Relaxed point defects in Ag2CdSiTeSe3 (Cm)

Each is one defect in a periodic cell, named by the atoms that it adds and removes. Nearby atoms may have rearranged, and its site needn't be the most stable one. Unless it was free, the lattice is the bulk crystal's, which may come from another functional.

One interstitial Si atom (Ag12Cd6Se18Si7Te6, charge +2), loosely relaxed in r2SCAN+rVV10:
49
Lattice="8.336 -4.1368 -6.0478 4.3455 -8.2736 6.0792 -4.3455 -8.2736 -6.0792" pbc="T T T"
Cd 5.991 -12.315 -9.242
Si 6.068 -16.387 -9.088
Se 4.223 -8.162 -7.827
Te 3.784 -12.379 -7.548
Ag 7.751 -10.723 -6.557
Ag 4.33 -10.102 -6.115
Ag 0.047 -10.491 -6.041
Ag 4.31 -6.249 -6.009
Ag 8.402 -14.402 -5.932
Ag 4.016 -14.55 -5.841
Si 8.153 -8.701 -5.07
Se 2.141 -10.1 -4.597
Se 2.05 -6.49 -4.638
Se 6.279 -18.774 -4.464
Se 1.794 -14.743 -4.506
Se 6.223 -14.321 -4.502
Se -2.13 -10.506 -4.535
Se 6.358 -5.835 -4.511
Se 6.237 -10.619 -4.407
Cd 2.333 -4.15 -3.401
Si 10.282 -16.537 -3.203
Cd 1.973 -12.383 -3.201
Si 1.943 -8.284 -3.218
Si 6.154 -12.543 -3.097
Si 6.207 -4.046 -3.095
Cd 6.158 -16.555 -3.006
Cd 10.343 -12.496 -3.036
Cd 6.214 -8.066 -3.01
Se 0.041 -8.566 -1.955
Te -0.155 -4.257 -1.887
Se 4.278 -12.47 -1.836
Se 4.371 -4.12 -1.755
Se 8.572 -8.117 -1.672
Te 3.782 -16.549 -1.509
Te -0.291 -12.453 -1.536
Te 8.067 -12.317 -1.468
Te 3.838 -8.276 -1.549
Ag 4.34 -10.559 -0.093
Ag 0.182 -2.178 -0.107
Ag -0.009 -14.755 -0.044
Ag 4.279 -14.304 0.024
Ag 4.071 -6.045 0.014
Ag 8.587 -10.041 0.078
Se 2.076 -14.199 1.46
Se 2.221 -10.57 1.514
Se 6.344 -10.071 1.485
Se 1.896 -5.775 1.536
Si 6.201 -8.305 2.946
Se 4.355 -8.41 4.311

One interstitial Si atom (Ag12Cd6Se18Si7Te6, charge +1, atomic moments summing to 0.5 μB), loosely relaxed in r2SCAN+rVV10:
49
Lattice="8.336 -4.1368 -6.0478 4.3455 -8.2736 6.0792 -4.3455 -8.2736 -6.0792" pbc="T T T"
Cd 6.009 -12.327 -9.229
Si 6.094 -16.437 -9.076
Se 4.177 -8.215 -7.882
Te 3.768 -12.34 -7.567
Ag 7.77 -10.658 -6.536
Ag 4.416 -10.088 -6.093
Ag 0.069 -10.524 -6.027
Ag 4.293 -6.377 -6.016
Ag 4.038 -14.512 -5.886
Ag 8.407 -14.35 -5.924
Si 8.249 -8.575 -5.129
Se 2.169 -10.087 -4.596
Se 2.051 -6.465 -4.591
Se 6.244 -18.778 -4.495
Se 1.835 -14.735 -4.522
Se 6.217 -14.371 -4.497
Se -2.087 -10.527 -4.5
Se 6.313 -5.823 -4.511
Se 6.284 -10.693 -4.386
Si 10.254 -16.542 -3.259
Cd 2.205 -4.133 -3.288
Cd 1.981 -12.382 -3.199
Si 1.968 -8.28 -3.2
Si 6.13 -12.595 -3.085
Cd 10.301 -12.42 -3.068
Cd 6.288 -8.161 -3.144
Si 6.179 -4.034 -3.11
Cd 6.114 -16.586 -3.021
Se 0.066 -8.503 -1.933
Se 4.259 -12.499 -1.803
Te -0.274 -4.133 -1.807
Se 4.349 -4.129 -1.757
Se 8.595 -8.122 -1.668
Te 3.921 -8.267 -1.597
Te 3.77 -16.572 -1.494
Te -0.264 -12.416 -1.516
Te 8.041 -12.414 -1.441
Ag -0.039 -14.758 -0.086
Ag 4.335 -10.539 -0.101
Ag 8.551 -10.095 0.01
Ag 4.074 -6.064 0.023
Ag 0.147 -1.983 -0.016
Ag 4.281 -14.335 0.055
Se 2.043 -14.234 1.427
Se 2.214 -10.529 1.508
Se 6.352 -10.082 1.495
Se 1.966 -5.871 1.613
Si 6.21 -8.296 2.932
Se 4.348 -8.391 4.253

Se in place of one Ag atom (Ag11Cd6Se19Si6Te6, charge +3), loosely relaxed in r2SCAN+rVV10:
48
Lattice="8.336 -4.1368 -6.0478 4.3455 -8.2736 6.0792 -4.3455 -8.2736 -6.0792" pbc="T T T"
Cd 6.047 -12.544 -9.191
Se 4.238 -8.292 -7.849
Te 3.76 -12.337 -7.613
Ag 0.015 -10.577 -6.226
Ag 4.18 -14.592 -6.074
Ag 4.153 -10.124 -5.957
Ag 4.204 -6.461 -5.965
Se 8.051 -18.531 -5.74
Se 6.386 -5.908 -4.664
Se 2.027 -14.746 -4.573
Se 6.242 -14.14 -4.565
Se 1.971 -6.541 -4.594
Se -2.055 -10.697 -4.537
Se 6.282 -10.519 -4.518
Se 1.969 -10.211 -4.521
Se -2.17 -5.99 -4.505
Se 6.05 -18.677 -4.369
Cd 1.958 -4.199 -3.268
Si 1.895 -8.353 -3.182
Si 10.29 -8.383 -3.174
Cd 6.17 -8.194 -3.193
Si 6.217 -4.227 -3.157
Si 10.417 -16.511 -3.103
Cd 2.013 -12.516 -3.118
Si 6.183 -12.338 -3.144
Cd 6.233 -16.215 -2.939
Se 4.312 -4.193 -1.936
Se 4.328 -12.363 -1.797
Se 0.048 -8.383 -1.832
Se 8.494 -8.209 -1.815
Te 3.858 -8.206 -1.586
Te -0.287 -4.254 -1.581
Te 3.852 -16.537 -1.525
Te 8.123 -12.501 -1.522
Te -0.394 -12.336 -1.454
Ag 8.542 -10.183 -0.158
Ag 4.405 -10.43 -0.075
Ag 0.297 -1.982 -0.092
Ag 4.255 -14.235 -0.018
Ag 0.074 -6.531 -0.006
Ag 4.299 -5.96 0.005
Ag 0.169 -10.033 0.17
Se 2.28 -10.621 1.499
Se 6.464 -10.144 1.472
Se 2.148 -6.057 1.529
Cd 2.108 -8.348 2.95
Si 6.301 -8.325 2.853
Se 4.492 -8.35 4.227
